Relaxed structures from a DFT study of these cases:
- an O vacancy with added F near the interface of orthorhombic Hf0.5Zr0.5O2(100) on amorphous SiO2
- an O vacancy near the interface of orthorhombic Hf0.5Zr0.5O2(100) on amorphous SiO2

They can include metastable forms and reference structures, such as a clean host or a free molecule. Learned potentials proposed many of the starting structures, and made any amorphous part.

A periodic cell (FHf25O174Si37Zr25, net moment 1 μB), relaxed in r2SCAN:
262
Lattice="11.3069 0 0 0.0483 11.343 0 0 0 25.8547" pbc="T T T"
O 11.179 10.267 0.044
O 6.729 1.065 0.148
O 2.866 6.01 0.153
O 4.941 7.652 0.219
O 7.262 8.854 0.215
O 9.303 1.889 0.278
O 0.328 6.783 0.313
O 4.867 4.119 0.386
O 2.435 10.925 0.359
Zr 2.41 1.837 0.933
Zr 9.102 4.136 0.923
Hf 1.08 4.969 0.909
Hf 3.55 9.316 1.059
Zr 11.285 8.605 1.208
Hf 5.902 2.779 1.344
Zr 4.638 5.84 1.285
Zr 6.832 10.691 1.266
Hf 10.454 0.608 1.436
Hf 8.224 7.414 1.376
O 8.789 10.75 1.74
O 4.246 1.593 1.753
O 10.897 3.732 1.819
O 6.588 6.207 1.847
O 1.866 8.441 1.871
O 0.927 1.096 2.446
O 7.678 3.348 2.412
O 1.995 3.421 2.389
O 5.318 10.093 2.403
O 8.892 5.628 2.57
O 9.888 7.936 2.553
O 6.482 1.042 2.732
O 3.205 5.602 2.66
O 4.18 7.927 2.657
O 11.014 10.241 2.705
O 0.709 6.147 2.931
O 7.462 8.699 2.897
O 5.277 4.03 2.988
O 3.01 10.71 2.995
O 9.786 1.666 3.083
Zr 4.596 0.506 3.601
Zr 0.228 2.866 3.608
Zr 7.064 5.135 3.627
Zr 2.444 7.347 3.616
Zr 9.211 9.708 3.747
Hf 7.949 1.873 4.008
Hf 3.38 4.044 3.962
Hf 10.327 6.302 3.998
Hf 5.656 8.597 3.968
Hf 1.259 10.903 3.969
O 3.398 1.938 4.373
O 10.287 4.262 4.508
O 5.809 6.493 4.483
O 1.277 8.812 4.485
O 8.16 11.224 4.502
O 0.505 1.293 5.012
O 9.67 8.099 5.035
O 5.098 10.338 5.019
O 7.287 3.606 5.078
O 2.752 5.829 5.138
O 1.629 3.576 5.212
O 8.435 5.907 5.245
O 6.186 1.347 5.314
O 3.978 8.082 5.274
O 10.725 10.399 5.272
O 7.248 9.003 5.468
O 4.484 4.082 5.67
O 0.2 6.516 5.717
O 2.475 11.075 5.713
O 9.182 2.076 5.761
Zr 2.331 1.814 6.263
Zr 9.071 4.13 6.315
Zr 4.526 6.225 6.255
Zr 0.134 8.665 6.254
Zr 6.892 10.953 6.261
Hf 8.261 7.58 6.539
Hf 10.385 0.665 6.588
Hf 3.667 9.671 6.613
Hf 5.877 2.925 6.682
Hf 1.353 5.136 6.675
F 6.248 7.295 6.916
O 1.936 8.549 7.129
O 4.153 1.711 7.152
O 10.907 4.032 7.189
O 6.046 5.059 7.181
O 8.722 10.886 7.162
O 0.847 1.159 7.579
O 9.973 7.978 7.644
O 5.444 10.218 7.603
O 3.169 5.618 7.747
O 7.77 3.365 7.836
O 8.61 5.827 7.847
O 11.089 10.249 7.819
O 6.551 1.168 7.974
O 1.976 3.398 7.951
O 4.191 8.041 7.954
O 7.617 8.7 8.327
O 0.754 6.258 8.367
O 3.09 10.838 8.374
O 9.819 1.693 8.466
O 5.244 3.729 8.586
Zr 4.763 0.664 8.947
Zr 2.496 7.453 8.92
Zr 9.282 9.805 8.886
Zr 0.162 2.881 8.96
Zr 6.975 5.138 9.048
Hf 1.251 10.86 9.141
Hf 10.196 6.438 9.185
Hf 5.755 8.71 9.221
Hf 7.966 1.917 9.378
Hf 3.337 4.055 9.416
O 5.739 6.603 9.625
O 1.227 8.808 9.663
O 10.279 4.366 9.81
O 3.536 1.976 10.008
O 8.315 11.278 10.003
O 0.692 1.238 10.115
O 9.626 8.186 10.235
O 5.222 10.463 10.19
O 2.728 5.857 10.31
O 10.757 10.422 10.389
O 7.325 3.696 10.501
O 8.451 5.987 10.455
O 6.205 1.461 10.65
O 3.935 8.211 10.594
O 1.616 3.585 10.652
O 11.307 6.561 11.019
O 7.021 8.934 10.953
O 4.679 4.316 11.067
O 9.209 2.22 11.176
O 2.306 10.842 11.153
Zr 2.212 1.547 11.545
Zr 4.484 6.423 11.472
Zr 0.146 8.692 11.457
Zr 9.085 4.295 11.552
Hf 10.006 0.42 11.708
Zr 6.756 10.95 11.675
Hf 1.251 5.322 11.894
Hf 8.261 7.587 11.854
Hf 5.923 3.047 12.153
O 6.415 6.399 12.165
O 1.835 8.207 12.297
Hf 3.371 9.484 12.328
O 10.91 4.017 12.535
O 0.299 1.496 12.629
O 8.479 11.095 12.612
O 3.043 5.829 12.876
O 9.917 8.201 12.901
O 3.506 1.03 13.003
O 8.804 5.828 13.038
O 11.006 10.345 12.977
O 5.173 10.398 13.081
O 6.12 1.269 13.168
O 4.643 7.756 13.221
O 1.929 3.296 13.291
O 7.478 3.819 13.269
Si 0.32 2.887 13.43
O 4.567 3.448 13.614
Si 6.137 7.258 13.592
O 7.318 8.309 13.555
Si 4.822 0.506 13.804
O 0.827 5.879 13.817
Si 10.363 9.29 14.044
Si 7.835 5.166 14.183
O 2.717 9.863 14.189
Si 3.19 3.518 14.415
Si 2.31 6.136 14.367
O 6.508 6.039 14.637
O 0.327 8.719 14.848
O 11.064 2.703 14.882
O 9.223 9.607 15.147
O 2.91 4.89 15.216
O 2.567 7.455 15.239
Si 1.896 8.936 15.21
O 4.78 0.655 15.432
O 2.88 2.345 15.493
O 8.708 4.979 15.525
O 0.377 0.288 15.97
Si 11.087 1.766 16.199
Si 4.118 1.816 16.386
O 9.535 7.352 16.47
O 9.531 1.576 16.592
O 5.074 3.136 16.555
Si 9.229 8.944 16.641
O 1.806 9.562 16.723
Si 9.431 5.766 16.756
O 10.828 5.006 17.072
Si 0.559 10.501 17.154
O 0.571 2.624 17.318
O 7.516 3.06 17.336
O 7.802 9.144 17.435
O 10.465 9.687 17.405
Si 6.056 3.563 17.771
O 3.683 1.381 17.891
Si 8.721 2.15 17.861
Si 11.107 3.795 18.13
O 8.657 5.562 18.144
O 6.113 5.139 18.168
O 0.799 0.011 18.503
O 8.11 0.905 18.672
O 9.758 3.072 18.711
Si 7.088 8.905 18.902
Si 7.351 5.797 19.028
O 5.58 2.72 19.065
O 5.474 9.054 19.179
O 0.687 4.308 19.35
O 7.32 7.371 19.307
Si 4.261 1.832 19.358
O 1.288 6.89 19.677
O 7.802 9.94 19.919
Si 8.455 0.046 19.992
O 0.572 9.364 20.038
Si 0.322 10.942 19.976
O 10.075 11.227 20.141
O 4.708 0.516 20.154
O 3.301 2.655 20.391
O 7.488 5.053 20.448
Si 1.173 5.43 20.372
O 3.096 8.723 20.403
Si 1.561 8.229 20.556
Si 4.702 8.781 20.604
O 2.642 5.1 20.925
O 1.019 0.422 21.127
O 5.09 4.361 21.195
O 7.962 0.886 21.254
O 5.199 7.423 21.339
Si 3.579 3.905 21.424
Si 4.694 0.14 21.734
Si 6.586 4.609 21.71
O 0.187 5.525 21.658
O 5.083 9.916 21.703
O 1.079 7.945 22.082
O 7.211 3.246 22.285
O 3.268 0.384 22.393
Si 7.234 1.649 22.439
Si 1.697 0.637 22.561
O 5.745 1.038 22.569
O 6.495 5.76 22.849
Si 0.454 6.631 22.821
Si 5.46 7.011 22.889
O 3.387 3.668 23.02
O 1.403 2.125 23.129
O 4.08 6.672 23.643
O 10.399 6.796 23.667
O 6.159 8.219 23.735
O 1.205 10.915 23.668
O 8.102 1.381 23.784
O 1.606 6.214 23.858
Si 2.51 2.847 24.113
Si 2.822 6.95 24.66
O 3.307 1.731 24.95
O 2.659 8.481 25.152
Si 5.868 8.682 25.239
Si 7.927 1.901 25.279
Si 10.186 6.459 25.255
Si 1.121 11.097 25.256
O 1.86 3.586 25.456
O 10.675 4.804 25.486
O 7.429 3.405 25.623
O 5.193 10.107 25.626
O 0.576 1.226 25.771
O 8.633 5.913 25.793
O 9.684 8.002 25.85

A periodic cell (FHf25O174Si37Zr25, charge +1), relaxed in r2SCAN:
262
Lattice="11.3069 0 0 0.0483 11.343 0 0 0 25.8547" pbc="T T T"
O 9.691 7.987 0.023
O 6.703 1.089 0.129
O 2.871 5.997 0.101
O 11.175 10.25 0.075
O 4.934 7.65 0.231
O 9.285 1.879 0.301
O 0.358 6.814 0.317
O 7.25 8.85 0.263
O 2.441 10.938 0.333
O 4.84 4.122 0.373
Zr 2.371 1.833 0.996
Zr 9.114 4.12 0.952
Hf 1.109 5.011 1.012
Hf 3.567 9.365 1.109
Hf 5.877 2.775 1.336
Zr 4.634 5.841 1.295
Zr 11.26 8.619 1.281
Zr 6.816 10.736 1.256
Hf 8.203 7.387 1.395
Hf 10.415 0.577 1.479
O 4.225 1.569 1.768
O 10.931 3.73 1.832
O 6.6 6.143 1.789
O 8.738 10.729 1.758
O 1.863 8.476 1.863
O 7.656 3.341 2.402
O 5.311 10.07 2.395
O 0.921 1.064 2.462
O 2.013 3.382 2.455
O 3.125 5.569 2.593
O 8.897 5.594 2.556
O 4.142 7.899 2.638
O 9.838 7.931 2.577
O 6.457 1.049 2.734
O 10.971 10.238 2.747
O 0.679 6.163 2.887
O 5.257 4.024 2.962
O 7.407 8.555 3.015
O 3.006 10.699 2.991
O 9.787 1.697 3.078
Zr 4.61 0.494 3.645
Zr 0.245 2.839 3.634
Zr 7.057 5.109 3.628
Zr 2.398 7.324 3.651
Hf 5.563 8.522 3.94
Zr 9.117 9.609 3.905
Hf 7.956 1.886 4.011
Hf 3.434 4.07 4.004
Hf 10.311 6.274 4.01
Hf 1.229 10.858 3.984
O 5.695 6.437 4.337
O 3.497 1.979 4.43
O 10.323 4.24 4.521
O 1.208 8.796 4.471
O 8.171 11.292 4.494
O 0.511 1.252 5.024
O 5.181 10.279 5.032
O 7.289 3.591 5.072
O 2.789 5.778 5.094
O 9.736 7.964 5.055
O 1.677 3.534 5.232
O 8.429 5.863 5.185
O 3.765 8.095 5.187
O 6.163 1.334 5.327
O 10.687 10.359 5.34
O 7.782 9.212 5.564
O 4.661 4.222 5.715
O 0.281 6.484 5.68
O 2.55 11.075 5.671
O 9.197 2.072 5.764
F 5.955 8.05 6.111
Zr 2.335 1.784 6.283
Zr 9.107 4.12 6.319
Zr 4.597 6.346 6.261
Zr 0.081 8.606 6.29
Zr 6.934 10.974 6.283
Hf 10.371 0.659 6.625
Hf 8.079 7.448 6.58
Hf 3.698 9.668 6.616
Hf 5.87 2.915 6.686
Hf 1.399 5.113 6.656
O 6.452 5.979 7.088
O 1.935 8.598 7.145
O 4.151 1.74 7.188
O 10.965 3.993 7.173
O 8.696 11.008 7.3
O 0.85 1.125 7.592
O 9.865 7.982 7.642
O 3.171 5.667 7.689
O 5.456 10.262 7.67
O 7.666 3.428 7.751
O 8.812 5.716 7.84
O 4.251 8.002 7.906
O 11.045 10.219 7.857
O 6.533 1.196 8.002
O 2.017 3.392 7.954
O 0.758 6.298 8.323
O 7.498 8.565 8.311
O 3.089 10.831 8.356
O 9.806 1.796 8.461
O 5.25 3.911 8.466
Zr 6.954 5.217 8.929
Zr 2.504 7.432 8.882
Zr 9.234 9.765 8.886
Zr 4.764 0.655 8.971
Zr 0.194 2.914 8.965
Hf 1.241 10.855 9.135
Hf 10.223 6.449 9.181
Hf 5.697 8.733 9.296
Hf 7.956 1.941 9.361
Hf 3.44 4.043 9.363
O 5.706 6.638 9.676
O 1.234 8.793 9.676
O 10.347 4.4 9.846
O 3.55 1.982 10.009
O 8.309 11.295 10.026
O 0.66 1.236 10.112
O 9.623 8.182 10.246
O 2.743 5.835 10.264
O 5.119 10.475 10.319
O 7.322 3.708 10.435
O 8.432 5.999 10.407
O 10.729 10.41 10.373
O 3.894 8.225 10.567
O 6.21 1.464 10.659
O 1.623 3.56 10.65
O 7.038 8.977 10.943
O 0.052 6.599 11.021
O 4.685 4.322 11.073
O 2.276 10.865 11.099
O 9.189 2.234 11.168
Zr 2.192 1.574 11.527
Zr 9.059 4.304 11.513
Zr 4.477 6.418 11.459
Zr 0.136 8.717 11.453
Hf 10.002 0.441 11.681
Zr 6.777 10.991 11.713
Hf 8.259 7.577 11.827
Hf 1.243 5.282 11.853
Hf 5.925 3.06 12.127
O 6.413 6.412 12.159
Hf 3.449 9.587 12.235
O 1.889 8.301 12.287
O 10.886 4.021 12.531
O 0.279 1.498 12.622
O 8.494 11.141 12.645
O 3.014 5.839 12.84
O 9.9 8.21 12.889
O 3.489 0.943 12.972
O 8.8 5.841 13.008
O 10.997 10.345 12.956
O 5.213 10.393 13.144
O 6.105 1.287 13.171
O 7.459 3.844 13.249
O 4.639 7.775 13.184
O 1.903 3.286 13.286
Si 0.287 2.888 13.425
O 7.306 8.344 13.521
O 4.531 3.41 13.585
Si 6.128 7.279 13.573
Si 4.818 0.516 13.818
O 0.81 5.901 13.78
Si 10.342 9.3 14.032
O 2.679 9.856 14.105
Si 7.834 5.186 14.163
Si 2.294 6.142 14.335
Si 3.167 3.512 14.404
O 6.52 6.078 14.629
O 0.316 8.719 14.817
O 11.03 2.71 14.877
O 9.217 9.622 15.143
O 2.898 4.899 15.183
O 2.562 7.462 15.202
Si 1.885 8.937 15.166
O 4.753 0.673 15.441
O 2.854 2.352 15.493
O 8.71 4.994 15.499
O 0.362 0.306 15.959
Si 11.059 1.778 16.198
Si 4.09 1.835 16.398
O 9.535 7.367 16.453
O 9.509 1.581 16.603
O 5.047 3.154 16.557
Si 9.239 8.957 16.64
Si 9.422 5.78 16.738
O 1.825 9.593 16.663
O 10.818 5.022 17.062
Si 0.576 10.518 17.134
O 0.55 2.634 17.312
O 7.49 3.074 17.34
O 7.819 9.165 17.438
O 10.492 9.69 17.389
Si 6.03 3.581 17.772
O 3.655 1.404 17.903
Si 8.699 2.17 17.869
Si 11.093 3.812 18.121
O 8.633 5.579 18.117
O 6.088 5.16 18.156
O 0.843 0.009 18.488
O 8.087 0.933 18.692
O 9.741 3.099 18.708
Si 7.107 8.927 18.906
Si 7.332 5.814 19.007
O 5.549 2.748 19.073
O 5.495 9.104 19.189
O 0.688 4.327 19.332
O 7.31 7.386 19.298
Si 4.233 1.857 19.37
O 1.294 6.916 19.659
O 7.848 9.944 19.923
Si 8.474 0.063 19.992
O 0.573 9.384 20.038
Si 0.345 10.964 19.961
O 10.104 11.286 20.103
O 4.669 0.541 20.174
Si 1.169 5.454 20.348
O 3.276 2.679 20.41
O 7.466 5.058 20.422
O 3.108 8.74 20.398
Si 1.57 8.25 20.542
Si 4.714 8.816 20.604
O 2.633 5.131 20.924
O 1.047 0.425 21.131
O 5.075 4.37 21.239
O 7.984 0.873 21.276
O 5.229 7.459 21.334
Si 3.556 3.931 21.436
O 0.169 5.554 21.627
Si 6.59 4.616 21.7
O 5.073 9.942 21.72
Si 4.686 0.167 21.754
O 1.088 7.965 22.071
O 7.229 3.257 22.268
Si 7.246 1.661 22.436
O 3.274 0.41 22.455
Si 1.693 0.63 22.579
O 5.751 1.065 22.572
O 6.526 5.778 22.835
Si 0.452 6.649 22.791
Si 5.497 7.03 22.874
O 3.327 3.703 23.034
O 1.384 2.106 23.183
O 4.102 6.683 23.611
O 10.413 6.808 23.667
O 1.185 10.906 23.682
O 8.108 1.402 23.788
O 1.613 6.212 23.814
O 6.179 8.222 23.756
Si 2.479 2.872 24.134
Si 2.835 6.931 24.603
O 3.334 1.798 24.991
Si 10.213 6.465 25.248
O 2.671 8.447 25.161
Si 7.923 1.921 25.279
Si 5.868 8.678 25.257
Si 1.093 11.097 25.269
O 1.835 3.589 25.5
O 10.72 4.828 25.529
O 7.432 3.424 25.633
O 5.183 10.104 25.625
O 0.558 1.22 25.8
O 8.669 5.899 25.793

A periodic cell (FHf25O174Si37Zr25, net moment 1 μB), relaxed in r2SCAN:
262
Lattice="11.3069 0 0 0.0483 11.343 0 0 0 25.8547" pbc="T T T"
O 11.19 10.276 0.011
O 6.741 1.079 0.135
O 2.885 6.017 0.113
O 4.944 7.67 0.212
O 7.268 8.847 0.245
O 9.316 1.895 0.272
O 0.356 6.786 0.299
O 4.886 4.121 0.389
O 2.449 10.925 0.354
Zr 2.432 1.839 0.937
Zr 9.123 4.131 0.934
Hf 1.121 4.99 0.942
Hf 3.563 9.314 1.057
Zr 11.307 8.612 1.17
Hf 5.923 2.782 1.338
Zr 4.644 5.856 1.262
Zr 6.835 10.706 1.256
Hf 10.476 0.618 1.415
Hf 8.235 7.408 1.393
O 4.27 1.588 1.747
O 8.804 10.745 1.72
O 10.924 3.708 1.82
O 6.593 6.21 1.852
O 1.879 8.434 1.853
O 0.943 1.099 2.442
O 7.693 3.329 2.41
O 2.03 3.406 2.422
O 5.336 10.072 2.394
O 9.925 7.934 2.545
O 3.175 5.571 2.583
O 8.897 5.621 2.581
O 6.496 1.025 2.717
O 4.178 7.901 2.657
O 11.048 10.243 2.656
O 0.701 6.125 2.922
O 5.294 4.032 3.002
O 7.498 8.665 2.97
O 3.024 10.713 2.989
O 9.798 1.629 3.092
Zr 4.613 0.497 3.601
Zr 0.263 2.867 3.605
Zr 7.059 5.133 3.645
Zr 2.439 7.33 3.608
Zr 9.28 9.724 3.694
Hf 7.959 1.83 3.995
Hf 3.43 4.066 3.965
Hf 10.315 6.316 3.994
Hf 5.657 8.567 3.978
Hf 1.268 10.892 3.954
O 3.472 1.977 4.381
O 10.336 4.264 4.526
O 5.81 6.5 4.499
O 1.252 8.798 4.455
O 8.114 11.118 4.5
O 0.512 1.299 5.019
O 7.303 3.574 5.042
O 2.798 5.787 5.039
O 9.611 8.129 5.043
O 5.077 10.326 5.019
O 1.675 3.564 5.196
O 8.478 5.867 5.242
O 10.739 10.414 5.245
O 6.211 1.288 5.276
O 3.935 8.073 5.283
O 0.21 6.573 5.685
O 7.005 8.817 5.653
O 2.425 11.042 5.693
O 9.156 2.038 5.755
O 4.651 4.194 5.772
Zr 2.304 1.79 6.249
Zr 9.078 4.091 6.304
Zr 4.477 6.29 6.32
Zr 0.135 8.695 6.258
Zr 6.886 10.886 6.289
Hf 10.381 0.659 6.606
Hf 5.825 2.776 6.629
Hf 1.29 5.137 6.602
Hf 8.269 7.534 6.56
Hf 3.671 9.709 6.622
O 4.152 1.418 6.942
F 6.512 6.417 7.029
O 1.945 8.616 7.136
O 8.741 10.803 7.124
O 10.928 3.98 7.17
O 2.919 5.865 7.518
O 0.836 1.172 7.604
O 9.97 8.004 7.643
O 7.508 3.533 7.718
O 5.424 10.234 7.653
O 11.069 10.272 7.826
O 6.663 1.066 7.908
O 2.067 3.405 7.928
O 8.751 5.771 7.854
O 4.321 7.964 7.88
O 7.559 8.614 8.3
O 9.753 1.815 8.407
O 5.043 5.021 8.377
O 0.709 6.263 8.352
O 3.078 10.817 8.404
O 5.071 2.931 8.574
Zr 4.758 0.732 8.906
Zr 2.5 7.442 8.873
Zr 9.248 9.783 8.899
Zr 0.215 2.912 8.96
Zr 7.039 5.28 9.023
Hf 10.235 6.466 9.206
Hf 1.235 10.851 9.162
Hf 7.922 1.963 9.346
Hf 5.728 8.799 9.289
Hf 3.487 3.901 9.446
O 1.198 8.784 9.639
O 5.886 6.767 9.747
O 10.319 4.384 9.824
O 8.335 11.33 9.977
O 0.61 1.237 10.132
O 3.457 1.851 10.113
O 2.793 5.836 10.226
O 9.624 8.198 10.245
O 5.198 10.561 10.239
O 7.327 3.776 10.41
O 10.728 10.41 10.374
O 8.466 6.021 10.461
O 3.932 8.251 10.546
O 1.631 3.563 10.645
O 6.262 1.509 10.681
O 0.037 6.585 11.025
O 7.06 9.022 10.951
O 4.726 4.308 11.079
O 9.158 2.253 11.157
O 2.194 10.798 11.184
Zr 4.489 6.446 11.432
Zr 9.09 4.313 11.532
Zr 0.172 8.712 11.461
Zr 2.142 1.504 11.607
Hf 9.986 0.449 11.667
Zr 6.748 11.007 11.702
Hf 1.28 5.306 11.838
Hf 8.251 7.615 11.858
Hf 5.947 3.061 12.165
O 6.411 6.393 12.183
O 1.865 8.211 12.298
Hf 3.368 9.516 12.342
O 10.904 4.039 12.52
O 8.479 11.15 12.617
O 0.224 1.519 12.656
O 3.057 5.819 12.835
O 9.91 8.224 12.889
O 3.453 0.938 13.037
O 8.806 5.851 13.03
O 10.999 10.367 12.957
O 5.195 10.387 13.116
O 6.079 1.279 13.183
O 4.633 7.763 13.192
O 1.912 3.267 13.292
O 7.49 3.836 13.267
Si 0.288 2.918 13.44
O 4.544 3.405 13.596
Si 6.123 7.26 13.591
O 7.3 8.32 13.553
Si 4.801 0.489 13.829
O 0.84 5.862 13.77
Si 10.355 9.318 14.027
Si 7.842 5.192 14.178
O 2.721 9.86 14.203
Si 2.315 6.133 14.325
Si 3.176 3.505 14.407
O 6.509 6.052 14.647
O 0.318 8.733 14.827
O 11.057 2.751 14.904
O 9.218 9.63 15.135
O 2.917 4.893 15.183
O 2.55 7.444 15.217
Si 1.885 8.928 15.204
O 4.771 0.657 15.456
O 2.871 2.35 15.506
O 8.718 5.001 15.517
O 0.383 0.311 15.961
Si 11.088 1.787 16.201
Si 4.112 1.829 16.398
O 9.537 7.376 16.465
O 9.534 1.587 16.596
O 5.07 3.15 16.553
Si 9.225 8.967 16.63
Si 9.437 5.789 16.749
O 1.791 9.558 16.716
O 10.833 5.03 17.071
Si 0.558 10.518 17.142
O 0.571 2.639 17.326
O 7.514 3.079 17.325
O 7.797 9.166 17.423
O 10.458 9.715 17.394
Si 6.056 3.585 17.762
O 3.683 1.404 17.907
Si 8.719 2.172 17.858
Si 11.107 3.816 18.128
O 8.659 5.583 18.136
O 6.115 5.163 18.153
O 0.808 0.028 18.489
O 8.105 0.93 18.672
O 9.754 3.098 18.707
Si 7.089 8.927 18.892
Si 7.351 5.819 19.015
O 5.583 2.755 19.066
O 5.475 9.081 19.178
O 0.692 4.325 19.346
O 7.319 7.392 19.294
Si 4.273 1.859 19.367
O 1.296 6.908 19.677
O 7.811 9.957 19.909
Si 8.462 0.064 19.983
O 0.588 9.39 20.03
Si 0.332 10.967 19.965
O 10.084 11.249 20.124
O 4.738 0.545 20.158
O 3.311 2.673 20.406
O 7.486 5.072 20.435
Si 1.174 5.447 20.369
O 3.103 8.73 20.418
Si 1.562 8.247 20.556
Si 4.71 8.802 20.605
O 2.638 5.115 20.936
O 1.024 0.453 21.118
O 5.09 4.39 21.203
O 7.972 0.896 21.252
O 5.23 7.449 21.333
Si 3.582 3.926 21.436
O 0.177 5.543 21.646
Si 4.708 0.163 21.736
Si 6.593 4.627 21.702
O 5.086 9.936 21.706
O 1.054 7.969 22.076
O 7.216 3.261 22.271
O 3.279 0.419 22.38
Si 7.247 1.665 22.433
Si 1.708 0.666 22.55
O 5.761 1.05 22.581
O 6.515 5.777 22.845
Si 0.448 6.644 22.811
Si 5.485 7.032 22.881
O 3.396 3.69 23.035
O 1.412 2.149 23.134
O 4.096 6.703 23.623
O 10.4 6.786 23.673
O 6.19 8.229 23.739
O 1.227 10.934 23.652
O 8.123 1.405 23.774
O 1.619 6.232 23.827
Si 2.521 2.861 24.124
Si 2.83 6.968 24.632
O 3.318 1.736 24.948
O 2.665 8.495 25.138
Si 5.888 8.692 25.24
Si 1.143 11.106 25.241
Si 7.942 1.916 25.27
Si 10.2 6.45 25.262
O 1.883 3.591 25.48
O 10.697 4.806 25.511
O 7.448 3.418 25.622
O 5.219 10.121 25.618
O 0.598 1.232 25.765
O 8.648 5.908 25.811
O 9.693 7.995 25.851
